Relaxed structures: P-6m2 WC(10-10) on Pnma NiGe(001)

7 cells of WC(10-10) on 3 of NiGe(001), with [2-423] along [1-10]; the film is strained by −0.7% and −4.5% in the plane and +1.5% along its normal. The learned potential PET-MAD placed the film on the substrate, for up to three pairs of terminations. DFT then relaxed up to 6 Å on each side of the interface, with the rest of the substrate held and the rest of the film rigid, and the same atoms of each slab alone.

The interface (35 C, 24 Ge, 24 Ni and 35 W atoms), relaxed in r2SCAN+rVV10:
118
Lattice="3.4257 5.3152 0 -6.8514 5.3152 0 0 0 35.84" pbc="T T F"
Ge 0.861 1.619 6.506
Ge -2.564 6.934 6.506
Ge 0.861 6.934 6.506
Ni -4.279 5.44 7.056
Ni -0.854 5.44 7.056
Ni 2.572 5.44 7.056
Ni -0.854 2.711 7.636
Ni -4.279 8.026 7.636
Ni -0.854 8.026 7.636
Ge -2.566 4.287 8.159
Ge 0.86 4.287 8.159
Ge -2.566 9.603 8.159
Ge -0.853 1.052 9.264
Ge -4.279 6.367 9.264
Ge -0.853 6.367 9.264
Ni -2.568 2.647 9.835
Ni 0.858 2.647 9.835
Ni -2.568 7.962 9.835
Ni -5.992 5.281 10.484
Ni -2.566 5.281 10.484
Ni 0.859 5.281 10.484
Ge -4.281 3.677 11.117
Ge -0.856 3.677 11.117
Ge -4.281 8.993 11.117
Ge 0.876 1.646 12.102
Ge -2.535 6.944 12.101
Ge 0.867 6.973 12.09
Ni -4.266 5.344 12.75
Ni 2.565 5.364 12.75
Ni -0.799 5.339 12.777
Ni -0.838 2.655 13.372
Ni -4.242 7.956 13.35
Ni -0.843 7.978 13.36
Ge -2.54 4.308 13.949
Ge 0.904 4.273 13.974
Ge -2.576 9.646 13.97
Ge -0.92 1.008 15.089
Ge -4.239 6.233 15.068
Ge -0.802 6.333 15.098
Ni 0.937 2.512 15.395
Ni -2.568 7.889 15.397
Ni -2.575 2.658 15.492
Ni -2.478 5.235 16.412
Ni -6.104 5.36 16.474
Ge -0.717 3.625 16.579
Ge -4.343 3.72 16.577
Ni 0.874 5.695 16.81
Ge -4.28 8.728 16.806
C 1.737 4.549 18.349
C -0.676 3.018 18.416
C -2.177 5.288 18.384
C -6.052 6.032 18.351
C 0.316 6.779 18.409
C -3.646 7.622 18.435
C -4.586 3.731 18.492
W -1.16 1.122 19.144
W -4.101 5.681 19.141
W 1.273 2.626 19.178
W -2.628 3.395 19.183
W -0.194 4.918 19.179
W -1.669 7.172 19.161
W -3.107 9.499 19.194
C -1.903 2.251 20.848
C 2.983 5.298 20.849
C 0.541 3.774 20.855
C -3.377 4.532 20.853
C -0.933 6.051 20.855
C -4.841 6.811 20.852
C -2.393 8.328 20.862
W 0.052 1.876 21.717
W -1.422 4.149 21.719
W -5.334 4.913 21.715
W 1.026 5.671 21.713
W -2.888 6.429 21.71
W -0.44 7.948 21.713
W -4.354 8.709 21.715
C -0.683 3.013 23.403
C -4.598 3.773 23.403
C 1.764 4.532 23.403
C -2.152 5.291 23.403
C -6.067 6.051 23.403
C 0.295 6.81 23.403
C -3.62 7.569 23.403
W -1.175 1.116 24.262
W 1.272 2.635 24.262
W -2.643 3.394 24.262
W -0.196 4.913 24.262
W -4.112 5.672 24.262
W -1.665 7.191 24.262
W -3.133 9.469 24.262
C -1.91 2.255 25.961
C 0.537 3.773 25.961
C -3.378 4.532 25.961
C 2.984 5.292 25.961
C -0.931 6.051 25.961
C -4.846 6.81 25.961
C -2.399 8.329 25.961
W 0.048 1.876 26.83
W -1.42 4.154 26.83
W -5.336 4.913 26.83
W 1.026 5.673 26.83
W -2.889 6.432 26.83
W -0.442 7.951 26.83
W -4.357 8.71 26.83
C -0.688 3.012 28.537
C -4.603 3.771 28.537
C 1.759 4.53 28.537
C -2.156 5.29 28.537
C -6.071 6.049 28.537
C 0.291 6.808 28.537
C -3.624 7.568 28.537
W -1.176 1.115 29.312
W 1.271 2.633 29.312
W -2.644 3.393 29.312
W -0.198 4.911 29.312
W -4.113 5.671 29.312
W -1.666 7.189 29.312
W -3.134 9.467 29.312

The strained slab of P-6m2 WC(10-10) alone (35 C and 35 W atoms), relaxed in r2SCAN+rVV10:
70
Lattice="3.4257 5.3152 0 -6.8514 5.3152 0 0 0 24" pbc="T T F"
C -0.654 3.046 6.572
C -4.569 3.805 6.572
C 1.793 4.564 6.572
C -2.122 5.324 6.572
C -6.037 6.083 6.572
C 0.325 6.843 6.572
C -3.59 7.602 6.572
W -1.143 1.148 7.229
W 1.304 2.666 7.229
W -2.611 3.426 7.229
W -0.165 4.944 7.229
W -4.08 5.704 7.229
W -1.633 7.222 7.229
W -3.101 9.5 7.229
C -1.877 2.287 8.95
C 0.57 3.805 8.95
C -3.346 4.564 8.95
C 3.016 5.324 8.95
C -0.899 6.083 8.95
C -4.814 6.842 8.95
C -2.367 8.361 8.95
W 0.08 1.907 9.802
W -1.388 4.185 9.802
W -5.303 4.944 9.802
W 1.059 5.704 9.802
W -2.856 6.463 9.802
W -0.409 7.982 9.802
W -4.324 8.741 9.802
C -0.653 3.046 11.493
C -4.568 3.805 11.493
C 1.794 4.564 11.493
C -2.121 5.324 11.493
C -6.036 6.083 11.493
C 0.326 6.842 11.493
C -3.589 7.602 11.493
W -1.145 1.148 12.352
W 1.302 2.667 12.352
W -2.613 3.426 12.352
W -0.166 4.945 12.352
W -4.081 5.704 12.352
W -1.634 7.223 12.352
W -3.102 9.501 12.352
C -1.88 2.287 14.052
C 0.567 3.805 14.052
C -3.348 4.565 14.052
C 3.014 5.324 14.052
C -0.901 6.083 14.052
C -4.816 6.843 14.052
C -2.369 8.361 14.052
W 0.078 1.908 14.92
W -1.39 4.186 14.92
W -5.305 4.946 14.92
W 1.057 5.705 14.92
W -2.858 6.464 14.92
W -0.411 7.983 14.92
W -4.327 8.742 14.92
C -0.658 3.044 16.627
C -4.573 3.803 16.627
C 1.789 4.563 16.627
C -2.126 5.322 16.627
C -6.041 6.081 16.627
C 0.321 6.841 16.627
C -3.594 7.6 16.627
W -1.146 1.147 17.402
W 1.301 2.666 17.402
W -2.614 3.425 17.402
W -0.167 4.944 17.402
W -4.082 5.703 17.402
W -1.635 7.221 17.402
W -3.103 9.499 17.402
